Relaxed crystal structures

Pt2Ge5 (C2/c), relaxed in r2SCAN:
{"group": "C2/c", "cell": {"a": 13.409, "b": 6.274, "c": 6.225, "beta": 108.28}, "sites": [["Pt", "8f", 0.1177, 0.2447, 0.1069], ["Ge", "4e", 0, 0.9496, 0.25], ["Ge", "8f", 0.0876, 0.3796, 0.4685], ["Ge", "8f", 0.1961, 0.1247, 0.7708]]}

Pt2Ge3 (Pnma), relaxed in r2SCAN:
{"group": "Pnma", "cell": {"a": 16.414, "b": 3.452, "c": 6.212}, "sites": [["Pt", "4c", 0.0067, 0.25, 0.1964], ["Pt", "4c", 0.3295, 0.25, 0.2077], ["Ge", "4c", 0.0707, 0.25, 0.5621], ["Ge", "4c", 0.2682, 0.25, 0.8401], ["Ge", "4c", 0.3883, 0.25, 0.5885]]}

PtGe4 (Ccce), relaxed in r2SCAN:
{"group": "Ccce", "origin": 2, "cell": {"a": 5.895, "b": 10.298, "c": 5.855}, "sites": [["Pt", "4a", 0, 0.25, 0.25], ["Ge", "16i", 0.1625, 0.1177, 0.5962]]}

Pt8Ge (I4/mmm), relaxed in r2SCAN:
{"group": "I4/mmm", "cell": {"a": 8.323, "c": 3.95}, "sites": [["Pt", "8h", 0.3364, 0.3364, 0], ["Pt", "8i", 0.3301, 0, 0], ["Ge", "2a", 0, 0, 0]]}
